Relaxed structures: P63/mmc NbSe2(0001) on Pmn21 Ag3AsS4(110)

13 cells of NbSe2(0001) on 2 of Ag3AsS4(110), with [2-750] along [1-11]; the film is strained by +4.9% and −3.9% in the plane and −0.1% along its normal. The learned potential PET-MAD placed the film on the substrate, for up to three pairs of terminations. DFT then relaxed up to 6 Å on each side of the interface, with the rest of the substrate held and the rest of the film rigid, and the same atoms of each slab alone.

The interface (60 Ag, 20 As, 26 Nb, 80 S and 52 Se atoms), relaxed in r2SCAN+rVV10:
238
Lattice="6.5578 10.4021 0 -6.5578 10.4021 0 0 0 50.4" pbc="T T F"
S -3.76 13.171 6.819
S 2.798 13.171 6.819
S -0.637 5.579 7.359
S -0.637 15.981 7.359
Ag 0.498 3.378 7.476
Ag 0.498 13.78 7.476
Ag -2.966 4.848 7.899
S -3.76 9.885 7.905
S 2.797 9.885 7.905
Ag -2.966 15.25 7.899
S -0.843 1.354 8.216
S -0.843 11.756 8.216
As -3.037 11.874 8.412
As 3.52 11.874 8.412
Ag -5.982 9.774 8.921
Ag 0.576 9.774 8.921
As 0.047 6.075 9.361
S 2.232 6.231 9.42
As 0.047 16.477 9.361
S 2.232 16.633 9.42
S -0.846 8.028 9.858
Ag -3.362 8.555 9.935
Ag 3.195 8.555 9.935
S -0.846 18.43 9.858
Ag 0.325 2.278 10.305
Ag 0.325 12.68 10.305
S -3.718 12.481 10.443
S 2.84 12.481 10.443
S -0.665 4.583 10.811
S -0.665 14.985 10.811
Ag -3.232 14.947 11.005
Ag 3.326 14.947 11.005
Ag -0.024 8.968 12.038
Ag -0.025 19.37 12.038
S -4.005 8.712 12.321
S 2.553 8.712 12.321
S -0.49 1.024 12.42
Ag -2.942 10.973 12.423
Ag 3.615 10.973 12.423
S -0.49 11.426 12.42
Ag 0.336 5.274 12.975
Ag 0.336 15.676 12.975
S 2.789 5.317 13.427
S 2.789 15.719 13.427
As -3.091 7.378 13.801
S -0.907 7.382 13.797
As 3.467 7.378 13.801
S -0.907 17.784 13.797
As 0.188 1.609 14.431
S -4.186 12.007 14.435
As 0.188 12.011 14.431
S 2.372 12.007 14.435
S -0.49 3.67 14.805
S -0.49 14.072 14.805
Ag -2.942 14.115 15.257
Ag 3.615 14.115 15.257
S -3.768 7.963 15.812
S 2.789 7.963 15.812
Ag 0.336 8.416 15.809
Ag 0.336 18.818 15.809
S -0.726 10.677 15.91
S 5.832 10.677 15.91
Ag -3.303 10.421 16.194
Ag 3.254 10.421 16.194
Ag -0.025 4.303 17.211
Ag -0.024 14.705 17.211
S -4.005 14.449 17.495
S 2.553 14.449 17.495
Ag -2.942 6.307 17.596
Ag 3.615 6.307 17.596
S -0.49 6.761 17.593
S -0.49 17.163 17.593
Ag 0.336 0.608 18.149
Ag 0.336 11.01 18.149
S -3.768 11.054 18.6
S 2.789 11.054 18.6
S -0.907 2.716 18.97
As -3.091 13.115 18.974
S -0.907 13.118 18.97
As 3.467 13.115 18.974
S -4.186 7.342 19.608
As 0.188 7.345 19.605
S 2.372 7.342 19.608
As 0.188 17.747 19.605
S -0.49 9.406 19.979
S -0.49 19.808 19.979
Ag -2.942 9.45 20.43
Ag 3.615 9.45 20.43
Ag 0.336 3.75 20.983
S -3.768 13.699 20.986
S 2.789 13.699 20.986
Ag 0.336 14.152 20.983
S -0.726 6.011 21.084
S -0.726 16.413 21.084
Ag -3.303 5.755 21.368
Ag 3.254 5.755 21.368
Ag -0.024 10.039 22.384
Ag -0.025 20.441 22.384
S -4.005 9.783 22.668
S 2.553 9.783 22.668
S -0.49 2.095 22.767
Ag -2.942 12.044 22.769
Ag 3.615 12.044 22.769
S -0.49 12.497 22.767
Ag 0.336 6.345 23.322
Ag 0.336 16.747 23.322
S -3.768 6.388 23.773
S 2.789 6.388 23.773
As -3.091 8.449 24.147
As 3.467 8.449 24.147
S -0.907 8.453 24.144
S -0.907 18.855 24.144
As 0.188 2.679 24.778
S -4.186 13.078 24.782
As 0.188 13.082 24.778
S 2.372 13.078 24.782
S -0.49 4.74 25.152
S -0.49 15.143 25.152
Ag -2.942 4.784 25.603
Ag -2.942 15.186 25.603
S -3.768 9.033 26.159
S 2.789 9.033 26.159
Ag 0.336 9.487 26.156
Ag 0.336 19.889 26.156
S -0.726 1.345 26.257
S -0.726 11.748 26.257
Ag -3.264 11.465 26.519
Ag 3.204 11.509 26.604
Ag -0.027 5.33 27.603
Ag 0.031 15.748 27.602
S 2.546 5.333 27.783
S 2.617 15.623 27.825
S -0.551 7.844 27.921
S -0.401 18.252 27.976
Ag 3.687 7.552 28.069
Ag -3.067 7.63 28.269
Ag 0.664 11.872 28.294
Ag -0.226 1.615 28.727
S -4.21 12.315 28.69
S -1.056 13.923 29.025
S 2.977 12.135 29.076
As -3.216 14.216 29.161
As 3.433 14.271 29.366
S -0.936 3.966 29.526
Ag -2.926 10.482 29.685
As 0.15 8.642 29.854
S 2.361 8.812 29.927
As 0.055 18.861 30.06
S -0.557 10.659 30.204
S -4.292 8.527 30.326
S 5.886 10.429 30.598
Ag 0.237 15.293 30.58
Ag 3.258 6.772 30.998
Ag 0.598 5.318 31.177
S -3.734 14.707 31.22
Ag -2.92 6.641 31.275
S 2.541 14.823 31.272
Ag 3.44 10.624 31.394
S -0.789 17.377 31.41
S -0.584 7.441 31.521
Se 0.014 1.39 34.035
Se -0.554 10.164 34.003
Se 3.026 10.979 34.023
Se -3.041 12.564 34.025
Se 0.489 13.361 34.007
Se 0.958 4.599 34.122
Se 2.006 7.769 34.057
Se -4.057 9.374 34.074
Se 4.063 14.173 34.099
Se -2.017 15.79 34.113
Se 1.496 16.6 34.129
Se -1.036 19.029 34.119
Se -1.619 6.933 34.211
Nb 4.006 7.295 35.743
Nb -2.035 8.956 35.744
Nb 1.395 9.694 35.669
Nb 5.044 10.573 35.745
Nb -4.575 11.306 35.723
Nb -1.078 12.071 35.704
Nb 2.484 12.926 35.693
Nb -3.549 14.396 35.729
Nb 0.003 15.17 35.738
Nb -0.528 3.199 35.77
Nb -3.139 5.566 35.822
Nb 0.459 6.512 35.764
Nb 0.955 18.536 35.753
Se 2.99 10.959 37.297
Se 0.031 1.36 37.441
Se 1 4.594 37.374
Se -1.565 6.979 37.397
Se 2.003 7.817 37.368
Se -4.045 9.382 37.389
Se -0.506 10.185 37.396
Se -3.023 12.561 37.402
Se 0.492 13.335 37.397
Se 4.021 14.118 37.448
Se -2.032 15.777 37.36
Se 1.44 16.596 37.404
Se -1.044 19.005 37.401
Se 1.595 2.589 40.447
Se -0.927 4.989 40.447
Se 2.604 5.79 40.447
Se -3.449 7.39 40.447
Se 0.082 8.19 40.447
Se 3.613 8.99 40.447
Se -5.971 9.79 40.447
Se -2.44 10.591 40.447
Se 1.091 11.391 40.447
Se 4.622 12.191 40.447
Se -1.431 13.791 40.447
Se 2.1 14.591 40.447
Se -0.423 16.992 40.447
Nb -0.398 3.091 42.087
Nb -2.921 5.492 42.087
Nb 0.61 6.292 42.087
Nb 4.141 7.092 42.087
Nb -1.912 8.692 42.087
Nb 1.619 9.493 42.087
Nb 5.15 10.293 42.087
Nb -4.434 11.093 42.087
Nb -0.903 11.893 42.087
Nb 2.628 12.693 42.087
Nb -3.425 14.293 42.087
Nb 0.106 15.094 42.087
Nb 1.115 18.294 42.087
Se 1.597 2.587 43.747
Se -0.925 4.987 43.747
Se 2.606 5.788 43.747
Se -3.447 7.388 43.747
Se 0.084 8.188 43.747
Se 3.615 8.988 43.747
Se -5.97 9.788 43.747
Se -2.439 10.588 43.747
Se 1.093 11.389 43.747
Se 4.624 12.189 43.747
Se -1.43 13.789 43.747
Se 2.101 14.589 43.747
Se -0.421 16.99 43.747

The strained slab of P63/mmc NbSe2(0001) alone (26 Nb and 52 Se atoms), relaxed in r2SCAN+rVV10:
78
Lattice="6.5578 10.4021 0 -6.5578 10.4021 0 0 0 23.04" pbc="T T F"
Se -0.092 1.383 6.699
Se 0.916 4.585 6.701
Se -1.605 6.984 6.696
Se 1.927 7.784 6.699
Se -4.127 9.386 6.702
Se -0.597 10.185 6.701
Se 2.933 10.984 6.7
Se -3.119 12.586 6.699
Se 0.412 13.386 6.701
Se 3.943 14.187 6.702
Se -2.11 15.786 6.699
Se 1.422 16.585 6.697
Se -1.1 18.987 6.7
Nb -0.624 3.286 8.364
Nb -3.147 5.694 8.364
Nb 0.384 6.492 8.364
Nb 3.918 7.289 8.364
Nb -2.137 8.883 8.364
Nb 1.391 9.685 8.364
Nb 4.923 10.49 8.364
Nb -4.66 11.292 8.364
Nb -1.128 12.091 8.364
Nb 2.404 12.888 8.364
Nb -3.653 14.489 8.364
Nb -0.122 15.295 8.364
Nb 0.89 18.486 8.364
Se -0.096 1.385 10.013
Se 0.912 4.588 10.012
Se -1.608 6.986 10.016
Se 1.923 7.786 10.014
Se -4.132 9.388 10.011
Se -0.602 10.188 10.012
Se 2.93 10.987 10.013
Se -3.123 12.588 10.014
Se 0.408 13.39 10.012
Se 3.939 14.19 10.011
Se -2.115 15.789 10.014
Se 1.418 16.588 10.015
Se -1.104 18.99 10.013
Se 1.469 2.643 12.987
Se -1.053 5.043 12.987
Se 2.478 5.844 12.987
Se -3.575 7.444 12.987
Se -0.044 8.244 12.987
Se 3.487 9.044 12.987
Se -6.097 9.844 12.987
Se -2.566 10.645 12.987
Se 0.965 11.445 12.987
Se 4.496 12.245 12.987
Se -1.557 13.845 12.987
Se 1.974 14.645 12.987
Se -0.549 17.046 12.987
Nb -0.524 3.145 14.626
Nb -3.047 5.546 14.626
Nb 0.484 6.346 14.626
Nb 4.016 7.146 14.626
Nb -2.038 8.747 14.626
Nb 1.493 9.547 14.626
Nb 5.024 10.347 14.626
Nb -4.56 11.147 14.626
Nb -1.029 11.947 14.626
Nb 2.502 12.747 14.626
Nb -3.551 14.348 14.626
Nb -0.02 15.148 14.626
Nb 0.989 18.348 14.626
Se 1.471 2.641 16.286
Se -1.051 5.042 16.286
Se 2.48 5.842 16.286
Se -3.573 7.442 16.286
Se -0.042 8.242 16.286
Se 3.489 9.042 16.286
Se -6.096 9.842 16.286
Se -2.564 10.643 16.286
Se 0.967 11.443 16.286
Se 4.498 12.243 16.286
Se -1.556 13.843 16.286
Se 1.976 14.643 16.286
Se -0.547 17.044 16.286
